Relaxed structures from a DFT study of interstitial N at the Frank partial of interstitial type in Si (Fd-3m)

They can include metastable forms and reference structures, such as a clean host or a free molecule. Learned potentials proposed many of the starting structures, and made any amorphous part.

The defect in the dipole's cell (NSi624, charge +1), relaxed in r2SCAN:
625
Lattice="20.0514 -20.3168 -0.0005 20.2121 20.3168 -0.0013 0 0 15.3992" pbc="T T T"
Si 25.358 -12.391 0.013
Si 25.375 -10.046 0.042
Si 18.656 -9.75 0.02
Si 14.122 -9.156 0.013
Si 20.906 -9.001 0.032
Si 14.139 -6.765 0.045
Si 25.561 6.799 0.039
Si 18.799 9.019 0.03
Si 25.58 9.19 0.002
Si 21.046 9.772 0.013
Si 14.323 10.046 0.048
Si 14.341 12.387 0.017
Si 27.66 -9.518 0.077
Si 27.658 -7.132 0.08
Si 20.938 -6.648 0.062
Si 29.916 -6.535 0.072
Si 23.222 -5.958 0.07
Si 16.376 -5.894 0.062
Si 29.937 -4.121 0.074
Si 23.287 -3.578 0.093
Si 16.391 -3.515 0.107
Si 25.593 -2.875 0.1
Si 11.802 -2.811 0.119
Si 18.672 -2.736 0.107
Si 21.044 2.752 0.106
Si 27.921 2.904 0.14
Si 23.32 3.537 0.096
Si 16.452 3.601 0.123
Si 23.33 5.918 0.054
Si 16.495 5.977 0.085
Si 9.774 6.558 0.118
Si 18.774 6.668 0.065
Si 12.039 7.138 0.101
Si 12.038 9.519 0.078
Si 18.728 -0.365 0.168
Si 25.718 -0.449 0.158
Si 21.01 0.38 0.156
Si 14.165 2.892 0.153
Si 9.753 4.162 0.17
Si 14.176 0.471 0.267
Si 11.914 -0.295 0.423
Si 28.023 0.421 0.436
Si 8.293 -1.336 1.48
Si 6.004 -1.134 1.611
Si 31.459 1.422 1.637
Si 33.747 -1.11 1.727
Si 5.936 1.126 1.67
Si 33.728 1.153 1.7
Si 19.752 -19.146 1.788
Si 6.386 -4.763 1.849
Si 8.504 -3.631 1.845
Si 35.852 -1.95 1.782
Si 3.822 1.956 1.762
Si 37.823 1.986 1.79
Si 22.132 16.01 1.844
Si 22.087 18.351 1.754
Si 19.941 19.16 1.783
Si 24.111 -16.062 1.879
Si 17.559 -15.989 1.864
Si 19.755 -15.199 1.872
Si 26.439 -13.251 1.938
Si 13.091 -13.184 1.893
Si 19.756 -12.867 1.908
Si 15.274 -12.217 1.906
Si 21.991 -12.14 1.921
Si 15.28 -9.862 1.935
Si 10.812 -9.564 1.905
Si 17.51 -9.009 1.948
Si 10.859 -7.187 1.896
Si 33.334 -4.736 1.897
Si 35.629 -4.25 1.875
Si 31.204 3.713 1.889
Si 6.357 4.74 1.899
Si 33.324 4.812 1.878
Si 28.839 7.235 1.91
Si 22.195 9.035 1.94
Si 28.887 9.61 1.904
Si 24.421 9.897 1.924
Si 17.708 12.15 1.917
Si 24.431 12.253 1.89
Si 19.941 12.883 1.899
Si 26.615 13.228 1.874
Si 13.253 13.255 1.934
Si 19.94 15.214 1.863
Si 28.74 -10.44 2.007
Si 22.015 -9.803 1.954
Si 24.291 -9.176 1.969
Si 30.998 -7.483 1.99
Si 24.319 -6.81 1.995
Si 17.53 -6.648 1.981
Si 26.6 -6.192 2.01
Si 12.982 -6.027 1.974
Si 19.795 -5.873 1.99
Si 26.65 -3.78 2.034
Si 12.971 -3.592 2.033
Si 19.836 -3.509 2.021
Si 22.133 -2.779 2.022
Si 15.234 -2.735 2.038
Si 17.598 2.797 2.048
Si 24.489 2.761 2.021
Si 19.886 3.53 2.026
Si 26.726 3.658 2.04
Si 19.917 5.894 1.991
Si 26.715 6.082 1.977
Si 13.107 6.204 2.029
Si 22.177 6.673 1.975
Si 15.387 6.821 2.007
Si 8.692 7.496 2.027
Si 15.411 9.183 1.973
Si 17.685 9.815 1.953
Si 10.953 10.449 1.998
Si 28.92 -3.112 2.063
Si 22.204 -0.403 2.057
Si 17.58 0.421 2.098
Si 24.507 0.36 2.072
Si 10.789 3.155 2.128
Si 13.068 3.797 2.068
Si 15.311 -0.341 2.162
Si 10.873 0.718 2.423
Si 28.855 -0.664 2.468
Si 8.821 -0.064 3.341
Si 30.885 0.086 3.437
Si 5.029 -1.923 3.56
Si 32.552 -1.585 3.645
Si 7.145 1.597 3.584
Si 34.671 1.948 3.647
Si 20.734 -18.342 3.73
Si 2.874 -1.156 3.672
Si 36.842 -1.144 3.709
Si 2.825 1.156 3.695
Si 36.817 1.17 3.706
Si 18.927 18.353 3.711
Si 20.823 -16 3.796
Si 23.042 -15.263 3.808
Si 16.47 -15.221 3.798
Si 16.434 -12.9 3.828
Si 23.075 -12.949 3.844
Si 18.646 -12.094 3.837
Si 11.958 -10.223 3.832
Si 9.709 -6.535 3.811
Si 5.182 -4.213 3.765
Si 9.728 -4.146 3.793
Si 32.257 -3.876 3.818
Si 7.441 3.882 3.82
Si 29.963 4.196 3.824
Si 34.515 4.241 3.795
Si 29.987 6.581 3.828
Si 32.126 7.731 3.82
Si 27.741 10.258 3.831
Si 21.052 12.113 3.827
Si 27.786 12.621 3.805
Si 23.263 12.925 3.811
Si 16.617 12.954 3.838
Si 23.226 15.246 3.775
Si 16.648 15.268 3.802
Si 18.862 16.01 3.784
Si 25.355 -12.392 3.864
Si 25.373 -10.049 3.892
Si 18.653 -9.754 3.87
Si 27.658 -9.521 3.928
Si 14.121 -9.159 3.863
Si 20.902 -9.006 3.882
Si 27.657 -7.138 3.932
Si 14.139 -6.767 3.895
Si 20.929 -6.655 3.913
Si 29.92 -6.555 3.931
Si 23.209 -5.966 3.922
Si 16.376 -5.895 3.91
Si 23.316 3.535 3.937
Si 23.329 5.918 3.901
Si 16.495 5.975 3.933
Si 18.773 6.668 3.913
Si 25.554 6.812 3.892
Si 12.039 7.14 3.947
Si 18.799 9.019 3.879
Si 25.576 9.199 3.856
Si 12.037 9.524 3.921
Si 21.046 9.773 3.861
Si 14.323 10.05 3.893
Si 14.339 12.393 3.858
Si 29.942 -4.156 3.952
Si 23.256 -3.589 3.951
Si 16.392 -3.515 3.954
Si 25.542 -2.878 3.966
Si 11.802 -2.811 3.968
Si 18.675 -2.736 3.951
Si 18.737 -0.365 4.003
Si 21.025 0.379 3.979
Si 21.042 2.752 3.95
Si 14.165 2.89 4
Si 27.893 2.859 3.969
Si 16.451 3.6 3.97
Si 9.755 4.163 4.019
Si 9.775 6.559 3.967
Si 25.537 -0.454 4.078
Si 14.175 0.47 4.112
Si 11.914 -0.296 4.27
Si 27.78 0.341 4.278
Si 8.297 -1.335 5.329
Si 31.376 1.354 5.422
Si 6.01 -1.134 5.461
Si 5.949 1.126 5.518
Si 33.66 1.145 5.535
Si 35.845 -1.95 5.635
Si 33.737 -1.116 5.579
Si 3.839 1.957 5.61
Si 22.078 18.352 5.606
Si 19.928 19.159 5.636
Si 19.709 -19.147 5.656
Si 24.114 -16.06 5.729
Si 17.549 -15.998 5.721
Si 19.747 -15.206 5.727
Si 13.081 -13.204 5.742
Si 10.858 -7.19 5.746
Si 6.387 -4.761 5.699
Si 33.34 -4.746 5.739
Si 35.631 -4.252 5.724
Si 8.505 -3.63 5.695
Si 37.762 1.976 5.665
Si 31.186 3.659 5.72
Si 6.358 4.74 5.749
Si 33.305 4.785 5.725
Si 24.429 12.257 5.741
Si 19.94 12.883 5.748
Si 26.613 13.231 5.724
Si 19.937 15.215 5.713
Si 22.129 16.01 5.695
Si 26.44 -13.252 5.787
Si 19.748 -12.874 5.76
Si 15.264 -12.229 5.756
Si 21.984 -12.146 5.772
Si 15.274 -9.871 5.785
Si 22.009 -9.811 5.804
Si 10.81 -9.57 5.756
Si 24.285 -9.185 5.819
Si 17.503 -9.017 5.798
Si 31.004 -7.5 5.841
Si 24.307 -6.822 5.844
Si 17.522 -6.655 5.832
Si 12.981 -6.029 5.823
Si 19.785 -5.881 5.841
Si 19.914 5.893 5.839
Si 26.71 6.07 5.818
Si 22.173 6.674 5.821
Si 28.839 7.219 5.763
Si 22.193 9.035 5.789
Si 15.412 9.182 5.819
Si 28.888 9.599 5.757
Si 17.686 9.815 5.801
Si 24.417 9.902 5.776
Si 10.956 10.437 5.849
Si 17.708 12.15 5.765
Si 13.257 13.247 5.782
Si 28.741 -10.444 5.856
Si 26.587 -6.207 5.859
Si 26.623 -3.8 5.879
Si 12.971 -3.593 5.882
Si 19.817 -3.518 5.875
Si 28.9 -3.162 5.911
Si 22.104 -2.786 5.878
Si 15.233 -2.736 5.886
Si 22.118 -0.409 5.931
Si 17.577 0.421 5.935
Si 17.595 2.796 5.895
Si 24.458 2.759 5.873
Si 19.881 3.53 5.871
Si 26.709 3.637 5.868
Si 13.07 3.794 5.916
Si 13.108 6.2 5.874
Si 15.388 6.82 5.854
Si 8.693 7.494 5.877
Si 15.309 -0.341 6.004
Si 24.377 0.362 5.959
Si 10.79 3.154 5.977
Si 28.825 -0.721 6.218
Si 10.877 0.717 6.272
Si 8.827 -0.066 7.192
Si 30.83 0.029 7.257
Si 5.031 -1.924 7.408
Si 7.151 1.596 7.436
Si 32.527 -1.611 7.489
Si 2.875 -1.158 7.518
Si 2.838 1.154 7.534
Si 34.529 1.912 7.537
Si 20.751 -18.343 7.564
Si 20.827 -16.001 7.644
Si 5.181 -4.213 7.614
Si 9.73 -4.145 7.642
Si 36.823 -1.149 7.568
Si 36.719 1.163 7.582
Si 23.225 15.246 7.625
Si 18.861 16.01 7.634
Si 18.915 18.354 7.566
Si 23.044 -15.263 7.657
Si 16.448 -15.24 7.65
Si 16.419 -12.915 7.68
Si 23.076 -12.95 7.693
Si 25.356 -12.395 7.713
Si 18.634 -12.105 7.688
Si 11.957 -10.231 7.682
Si 25.372 -10.052 7.741
Si 18.645 -9.763 7.72
Si 14.117 -9.165 7.712
Si 20.895 -9.014 7.732
Si 14.135 -6.772 7.745
Si 9.709 -6.534 7.66
Si 32.259 -3.902 7.662
Si 7.442 3.881 7.67
Si 29.962 4.15 7.666
Si 34.484 4.214 7.652
Si 29.993 6.551 7.679
Si 25.55 6.807 7.735
Si 32.122 7.719 7.668
Si 18.798 9.018 7.729
Si 25.575 9.196 7.702
Si 21.045 9.771 7.712
Si 14.326 10.043 7.741
Si 27.738 10.259 7.677
Si 21.051 12.112 7.676
Si 14.344 12.385 7.705
Si 27.785 12.623 7.653
Si 23.261 12.926 7.663
Si 16.619 12.952 7.688
Si 16.649 15.266 7.651
Si 27.657 -9.529 7.778
Si 27.655 -7.146 7.779
Si 20.92 -6.662 7.763
Si 29.92 -6.58 7.779
Si 23.2 -5.974 7.771
Si 16.369 -5.9 7.761
Si 29.945 -4.182 7.79
Si 23.238 -3.599 7.801
Si 16.382 -3.52 7.805
Si 25.524 -2.889 7.808
Si 11.804 -2.81 7.818
Si 18.659 -2.74 7.803
Si 20.956 0.381 7.838
Si 21.024 2.753 7.801
Si 27.871 2.849 7.794
Si 23.298 3.543 7.788
Si 16.453 3.6 7.821
Si 23.32 5.922 7.751
Si 16.495 5.975 7.783
Si 9.776 6.556 7.816
Si 18.773 6.667 7.763
Si 12.043 7.128 7.794
Si 12.043 9.505 7.765
Si 25.486 -0.47 7.906
Si 18.694 -0.368 7.858
Si 14.166 2.891 7.851
Si 9.756 4.16 7.868
Si 27.737 0.333 8.001
Si 14.182 0.471 7.963
Si 11.919 -0.295 8.12
Si 8.298 -1.336 9.179
Si 6.01 -1.135 9.309
Si 33.687 -1.147 9.444
Si 5.95 1.126 9.367
Si 31.15 1.208 9.357
Si 19.731 -19.15 9.479
Si 6.386 -4.762 9.548
Si 8.505 -3.631 9.545
Si 35.816 -1.95 9.49
Si 33.497 1.103 9.457
Si 3.839 1.955 9.456
Si 37.792 1.976 9.475
Si 22.13 16.009 9.545
Si 22.08 18.35 9.453
Si 19.931 19.157 9.482
Si 24.114 -16.062 9.578
Si 17.555 -15.998 9.564
Si 19.75 -15.203 9.572
Si 26.439 -13.256 9.637
Si 13.06 -13.228 9.595
Si 19.752 -12.872 9.607
Si 15.249 -12.244 9.606
Si 21.988 -12.143 9.62
Si 15.266 -9.882 9.635
Si 10.808 -9.569 9.602
Si 17.496 -9.024 9.648
Si 10.857 -7.19 9.594
Si 33.346 -4.762 9.588
Si 35.631 -4.257 9.573
Si 31.136 3.573 9.59
Si 6.358 4.736 9.598
Si 33.269 4.75 9.577
Si 28.836 7.219 9.6
Si 22.193 9.035 9.641
Si 28.886 9.599 9.599
Si 24.419 9.897 9.625
Si 17.708 12.149 9.616
Si 24.43 12.254 9.591
Si 19.94 12.883 9.598
Si 13.26 13.232 9.628
Si 26.613 13.23 9.573
Si 19.937 15.214 9.562
Si 28.739 -10.453 9.705
Si 22.012 -9.807 9.653
Si 24.29 -9.181 9.668
Si 31.015 -7.544 9.671
Si 24.313 -6.813 9.693
Si 17.515 -6.661 9.682
Si 26.601 -6.202 9.707
Si 12.98 -6.029 9.673
Si 19.777 -5.887 9.691
Si 26.63 -3.78 9.722
Si 12.97 -3.592 9.733
Si 19.806 -3.523 9.724
Si 28.935 -3.163 9.734
Si 22.09 -2.791 9.726
Si 15.231 -2.736 9.74
Si 24.444 2.758 9.715
Si 19.881 3.53 9.729
Si 26.699 3.634 9.705
Si 19.914 5.894 9.693
Si 26.708 6.068 9.659
Si 13.108 6.202 9.728
Si 22.174 6.673 9.677
Si 15.389 6.82 9.706
Si 8.691 7.487 9.726
Si 15.412 9.183 9.671
Si 17.686 9.814 9.652
Si 10.961 10.407 9.689
Si 22.076 -0.414 9.762
Si 17.574 0.421 9.804
Si 24.315 0.36 9.774
Si 17.595 2.797 9.75
Si 10.791 3.154 9.828
Si 13.071 3.795 9.768
Si 28.768 -0.672 9.95
Si 15.307 -0.341 9.865
Si 10.878 0.717 10.123
Si 8.826 -0.066 11.041
Si 5.032 -1.924 11.256
Si 7.15 1.596 11.286
Si 34.615 1.933 11.316
Si 20.749 -18.343 11.404
Si 32.555 -1.652 11.397
Si 2.877 -1.157 11.365
Si 36.822 -1.151 11.412
Si 2.836 1.155 11.38
Si 36.778 1.163 11.382
Si 18.914 18.353 11.409
Si 20.826 -16.001 11.492
Si 23.043 -15.265 11.505
Si 16.459 -15.23 11.492
Si 23.074 -12.952 11.542
Si 16.426 -12.908 11.524
Si 18.64 -12.1 11.535
Si 11.955 -10.225 11.529
Si 9.709 -6.535 11.509
Si 5.182 -4.213 11.463
Si 9.729 -4.146 11.492
Si 32.277 -3.939 11.523
Si 30.744 -0.154 11.499
Si 7.442 3.881 11.52
Si 29.942 4.173 11.518
Si 34.5 4.228 11.483
Si 29.98 6.568 11.52
Si 32.117 7.727 11.518
Si 27.74 10.257 11.524
Si 21.051 12.112 11.527
Si 27.785 12.621 11.501
Si 23.262 12.924 11.512
Si 16.618 12.951 11.538
Si 23.226 15.245 11.474
Si 16.648 15.265 11.502
Si 18.861 16.009 11.484
Si 25.354 -12.399 11.562
Si 25.369 -10.057 11.59
Si 18.648 -9.76 11.569
Si 27.653 -9.537 11.625
Si 14.117 -9.162 11.562
Si 20.897 -9.012 11.581
Si 27.656 -7.159 11.625
Si 14.136 -6.769 11.594
Si 20.92 -6.662 11.611
Si 29.932 -6.643 11.593
Si 23.199 -5.976 11.62
Si 16.372 -5.897 11.612
Si 29.971 -4.28 11.574
Si 23.234 -3.602 11.645
Si 27.849 2.861 11.638
Si 23.313 3.537 11.648
Si 23.327 5.918 11.604
Si 16.495 5.976 11.635
Si 18.773 6.668 11.616
Si 25.559 6.798 11.588
Si 18.798 9.018 11.58
Si 25.578 9.19 11.552
Si 12.04 9.515 11.626
Si 21.045 9.772 11.563
Si 14.324 10.046 11.595
Si 14.341 12.388 11.562
Si 16.387 -3.517 11.657
Si 25.515 -2.895 11.65
Si 11.802 -2.81 11.669
Si 18.666 -2.737 11.659
Si 25.403 -0.475 11.695
Si 18.718 -0.366 11.722
Si 20.996 0.38 11.712
Si 27.591 0.351 11.716
Si 21.037 2.752 11.657
Si 14.165 2.892 11.704
Si 16.451 3.601 11.674
Si 9.756 4.161 11.719
Si 9.776 6.557 11.667
Si 12.041 7.135 11.651
Si 14.177 0.472 11.819
Si 11.914 -0.295 11.974
Si 8.297 -1.335 13.03
Si 29.019 -0.864 13.136
Si 6.009 -1.135 13.159
Si 5.947 1.126 13.215
Si 31.482 1.421 13.215
Si 19.733 -19.147 13.322
Si 33.735 -1.126 13.32
Si 33.741 1.138 13.267
Si 3.836 1.957 13.304
Si 37.796 1.981 13.314
Si 22.082 18.351 13.299
Si 19.934 19.159 13.325
Si 24.114 -16.061 13.427
Si 17.555 -15.994 13.411
Si 19.751 -15.202 13.421
Si 13.086 -13.187 13.439
Si 10.857 -7.188 13.444
Si 6.386 -4.763 13.397
Si 35.635 -4.258 13.429
Si 8.505 -3.631 13.395
Si 28.951 -3.266 13.45
Si 35.845 -1.956 13.351
Si 31.187 3.709 13.426
Si 6.358 4.739 13.449
Si 33.312 4.808 13.415
Si 28.887 9.603 13.449
Si 24.431 12.252 13.44
Si 19.94 12.883 13.448
Si 26.614 13.229 13.422
Si 19.938 15.214 13.412
Si 22.13 16.01 13.393
Si 26.44 -13.253 13.487
Si 19.752 -12.871 13.456
Si 15.27 -12.22 13.454
Si 21.988 -12.144 13.47
Si 15.277 -9.865 13.483
Si 22.011 -9.808 13.503
Si 10.81 -9.566 13.452
Si 24.288 -9.184 13.517
Si 17.507 -9.012 13.497
Si 31.004 -7.502 13.547
Si 24.312 -6.82 13.539
Si 17.526 -6.651 13.532
Si 26.595 -6.211 13.549
Si 12.981 -6.028 13.523
Si 19.79 -5.877 13.542
Si 33.346 -4.759 13.46
Si 19.916 5.894 13.543
Si 26.719 6.061 13.516
Si 22.177 6.673 13.526
Si 28.838 7.225 13.455
Si 22.195 9.034 13.491
Si 15.411 9.184 13.523
Si 17.685 9.815 13.503
Si 24.421 9.896 13.474
Si 17.707 12.15 13.467
Si 13.258 13.237 13.491
Si 28.74 -10.445 13.558
Si 26.642 -3.802 13.551
Si 12.97 -3.592 13.583
Si 19.825 -3.514 13.577
Si 22.117 -2.783 13.583
Si 15.232 -2.735 13.59
Si 22.157 -0.407 13.641
Si 17.598 2.797 13.6
Si 24.477 2.758 13.577
Si 19.885 3.53 13.58
Si 26.73 3.625 13.587
Si 13.069 3.796 13.619
Si 13.107 6.203 13.58
Si 15.387 6.821 13.557
Si 8.693 7.493 13.577
Si 10.956 10.436 13.554
Si 15.31 -0.341 13.715
Si 17.578 0.421 13.655
Si 24.436 0.36 13.675
Si 10.789 3.155 13.679
Si 10.872 0.718 13.975
N 29.228 -0.23 14.742
Si 8.819 -0.065 14.893
Si 5.03 -1.924 15.106
Si 30.899 0.194 15.101
Si 7.141 1.597 15.138
Si 32.504 -1.574 15.228
Si 2.874 -1.157 15.215
Si 2.834 1.156 15.229
Si 34.695 1.957 15.2
Si 20.746 -18.341 15.254
Si 20.827 -15.999 15.341
Si 16.468 -15.218 15.342
Si 5.182 -4.213 15.313
Si 9.728 -4.145 15.342
Si 36.855 -1.143 15.262
Si 36.837 1.171 15.253
Si 34.51 4.247 15.337
Si 23.226 15.245 15.323
Si 18.864 16.009 15.335
Si 18.937 18.352 15.261
Si 23.045 -15.262 15.355
Si 16.435 -12.896 15.375
Si 23.078 -12.948 15.392
Si 18.649 -12.091 15.386
Si 11.96 -10.217 15.38
Si 9.709 -6.535 15.359
Si 32.257 -3.875 15.368
Si 7.439 3.881 15.371
Si 29.978 4.217 15.381
Si 29.994 6.595 15.376
Si 32.131 7.739 15.369
Si 27.74 10.258 15.375
Si 21.052 12.112 15.376
Si 27.786 12.622 15.352
Si 23.263 12.924 15.361
Si 16.618 12.952 15.39
Si 16.651 15.265 15.356
